Relaxed surfaces of GaSi7V8As8 (P-4m2)

Miller indices refer to the conventional cell with roughly a = 6.8 Å, c = 7.5 Å. A slab's termination, or an adsorbate's site, needn't be the most stable one. Unless it was free, the lattice is the bulk crystal's, which may come from another functional.

A (001) slab (16 As, 2 Ga, 14 Si and 16 V atoms), relaxed in RPBE:
48
Lattice="6.8701 0 0 0 6.8701 0 0 0 28.002" pbc="T T F"
As 1.733 3.435 7.296
As 5.137 3.435 7.296
As 1.695 0 7.37
As 5.175 0 7.37
V 3.435 1.713 8.331
V 0 1.781 8.296
V 0 5.089 8.296
V 3.435 5.157 8.331
Ga 0 0 10.221
Si 3.435 0 10.223
Si 1.728 1.728 10.214
Si 5.142 1.728 10.214
Si 0 3.435 10.214
Si 3.435 3.435 10.217
Si 1.728 5.142 10.214
Si 5.142 5.142 10.214
V 1.721 3.435 12.126
V 5.149 3.435 12.126
V 1.758 0 12.154
V 5.112 0 12.154
As 0 1.705 13.115
As 3.435 1.717 13.146
As 0 5.165 13.115
As 3.435 5.153 13.146
As 1.705 0 14.887
As 5.165 0 14.887
As 1.717 3.435 14.856
As 5.153 3.435 14.856
V 0 1.758 15.848
V 0 5.112 15.848
V 3.435 1.721 15.876
V 3.435 5.149 15.876
Ga 0 0 17.781
Si 3.435 0 17.788
Si 1.728 1.728 17.788
Si 5.142 1.728 17.788
Si 0 3.435 17.779
Si 3.435 3.435 17.785
Si 1.728 5.142 17.788
Si 5.142 5.142 17.788
V 1.781 0 19.706
V 5.089 0 19.706
V 1.713 3.435 19.671
V 5.157 3.435 19.671
As 0 1.695 20.632
As 0 5.175 20.632
As 3.435 1.733 20.706
As 3.435 5.137 20.706

A (001) slab with H added as an adsorbate (16 As, 2 Ga, 1 H, 14 Si and 16 V atoms), relaxed in RPBE with the first 24 atoms held:
49
Lattice="6.8701 0 0 0 6.8701 0 0 0 28.002" pbc="T T F"
As 1.733 3.435 6.046
As 5.137 3.435 6.046
As 1.695 0 6.12
As 5.175 0 6.12
V 0 1.781 7.046
V 0 5.089 7.046
V 3.435 1.713 7.081
V 3.435 5.157 7.081
Ga 0 0 8.971
Si 3.435 0 8.973
Si 1.728 1.728 8.964
Si 5.142 1.728 8.964
Si 0 3.435 8.964
Si 3.435 3.435 8.967
Si 1.728 5.142 8.964
Si 5.142 5.142 8.964
V 1.758 0 10.904
V 5.112 0 10.904
V 1.721 3.435 10.876
V 5.149 3.435 10.876
As 0 1.705 11.865
As 3.435 1.717 11.896
As 0 5.165 11.865
As 3.435 5.153 11.896
As 1.704 0 13.628
As 5.166 0 13.628
As 1.716 3.435 13.595
As 5.154 3.435 13.595
V 3.435 1.72 14.619
V 0 1.76 14.594
V 0 5.111 14.593
V 3.435 5.15 14.613
Si 3.435 0 16.529
Si 1.73 1.726 16.527
Si 5.141 1.726 16.527
Si 0 3.436 16.519
Si 3.435 3.431 16.518
Si 1.727 5.141 16.523
Si 5.143 5.141 16.523
Ga 0 6.868 16.527
V 1.702 3.419 18.421
V 5.168 3.419 18.421
V 1.769 0.017 18.459
V 5.101 0.017 18.459
As 0 1.7 19.403
As 3.435 5.13 19.434
As 0 5.182 19.388
As 3.435 1.732 19.469
H 3.435 5.098 20.968

A (001) slab with H added as an adsorbate (16 As, 2 Ga, 1 H, 14 Si and 16 V atoms), relaxed in RPBE with the first 24 atoms held:
49
Lattice="6.8701 0 0 0 6.8701 0 0 0 28.002" pbc="T T F"
As 1.733 3.435 6.046
As 5.137 3.435 6.046
As 1.695 0 6.12
As 5.175 0 6.12
V 0 1.781 7.046
V 0 5.089 7.046
V 3.435 1.713 7.081
V 3.435 5.157 7.081
Ga 0 0 8.971
Si 3.435 0 8.973
Si 1.728 1.728 8.964
Si 5.142 1.728 8.964
Si 0 3.435 8.964
Si 3.435 3.435 8.967
Si 1.728 5.142 8.964
Si 5.142 5.142 8.964
V 1.758 0 10.904
V 5.112 0 10.904
V 1.721 3.435 10.876
V 5.149 3.435 10.876
As 0 1.705 11.865
As 3.435 1.717 11.896
As 0 5.165 11.865
As 3.435 5.153 11.896
As 1.705 0 13.635
As 5.167 0 13.63
As 1.717 3.435 13.599
As 5.156 3.435 13.603
V 3.435 1.721 14.62
V 0.001 1.756 14.594
V 0.001 5.115 14.594
V 3.435 5.149 14.62
Si 3.439 0 16.533
Ga 6.868 0 16.532
Si 1.731 1.733 16.533
Si 5.141 1.731 16.537
Si 3.438 3.435 16.539
Si 6.868 3.435 16.531
Si 1.731 5.138 16.533
Si 5.141 5.139 16.537
V 5.16 3.435 18.383
V 1.78 0 18.456
V 5.077 0 18.487
V 1.72 3.435 18.452
As 6.863 1.701 19.357
As 6.863 5.169 19.357
As 3.431 1.727 19.476
As 3.431 5.144 19.476
H 1.816 0 20.146

A (001) slab with OH added as an adsorbate (16 As, 2 Ga, 1 H, 1 O, 14 Si and 16 V atoms), relaxed in RPBE with the first 24 atoms held:
50
Lattice="6.8701 0 0 0 6.8701 0 0 0 28.002" pbc="T T F"
As 1.733 3.435 6.046
As 5.137 3.435 6.046
As 1.695 0 6.12
As 5.175 0 6.12
V 0 1.781 7.046
V 0 5.089 7.046
V 3.435 1.713 7.081
V 3.435 5.157 7.081
Ga 0 0 8.971
Si 3.435 0 8.973
Si 1.728 1.728 8.964
Si 5.142 1.728 8.964
Si 0 3.435 8.964
Si 3.435 3.435 8.967
Si 1.728 5.142 8.964
Si 5.142 5.142 8.964
V 1.758 0 10.904
V 5.112 0 10.904
V 1.721 3.435 10.876
V 5.149 3.435 10.876
As 0 1.705 11.865
As 3.435 1.717 11.896
As 0 5.165 11.865
As 3.435 5.153 11.896
As 1.705 0.001 13.628
As 5.166 0.001 13.628
As 1.715 3.436 13.596
As 5.155 3.436 13.596
V 3.435 1.72 14.618
V 0 1.759 14.596
V 0 5.114 14.593
V 3.435 5.151 14.614
Si 3.435 0.001 16.53
Si 1.73 1.727 16.527
Si 5.14 1.727 16.527
Si 0 3.439 16.518
Si 3.435 3.432 16.519
Si 1.728 5.143 16.524
Si 5.142 5.143 16.524
Ga 0 6.868 16.53
V 1.699 3.42 18.418
V 5.171 3.42 18.418
V 1.771 0.02 18.461
V 5.099 0.02 18.461
As 0 1.703 19.414
As 3.435 5.127 19.386
As 0 5.182 19.394
As 3.435 1.733 19.493
O 3.435 5.188 21.233
H 3.435 4.27 21.562

A (001) slab with OH added as an adsorbate (16 As, 2 Ga, 1 H, 1 O, 14 Si and 16 V atoms), relaxed in RPBE with the first 24 atoms held:
50
Lattice="6.8701 0 0 0 6.8701 0 0 0 28.002" pbc="T T F"
As 1.733 3.435 6.046
As 5.137 3.435 6.046
As 1.695 0 6.12
As 5.175 0 6.12
V 0 1.781 7.046
V 0 5.089 7.046
V 3.435 1.713 7.081
V 3.435 5.157 7.081
Ga 0 0 8.971
Si 3.435 0 8.973
Si 1.728 1.728 8.964
Si 5.142 1.728 8.964
Si 0 3.435 8.964
Si 3.435 3.435 8.967
Si 1.728 5.142 8.964
Si 5.142 5.142 8.964
V 1.758 0 10.904
V 5.112 0 10.904
V 1.721 3.435 10.876
V 5.149 3.435 10.876
As 0 1.705 11.865
As 3.435 1.717 11.896
As 0 5.165 11.865
As 3.435 5.153 11.896
As 1.708 0.002 13.633
As 5.164 0.002 13.629
As 1.72 3.433 13.6
As 5.158 3.437 13.603
V 3.437 1.721 14.624
V 0.001 1.754 14.596
V 0.006 5.119 14.587
V 3.432 5.149 14.624
Ga 0.006 0.003 16.537
Si 3.435 -0.001 16.54
Si 1.733 1.723 16.537
Si 5.143 1.733 16.548
Si 0.009 3.442 16.511
Si 3.443 3.433 16.544
Si 1.734 5.143 16.541
Si 5.151 5.149 16.514
V 5.216 3.5 18.368
V 1.701 3.411 18.451
V 1.778 6.852 18.467
V 5.08 6.855 18.49
As 6.801 1.745 19.294
As 3.492 5.065 19.414
As 0.007 5.176 19.426
As 3.347 1.648 19.508
O 2.079 0.541 20.656
H 2.605 6.712 21.1
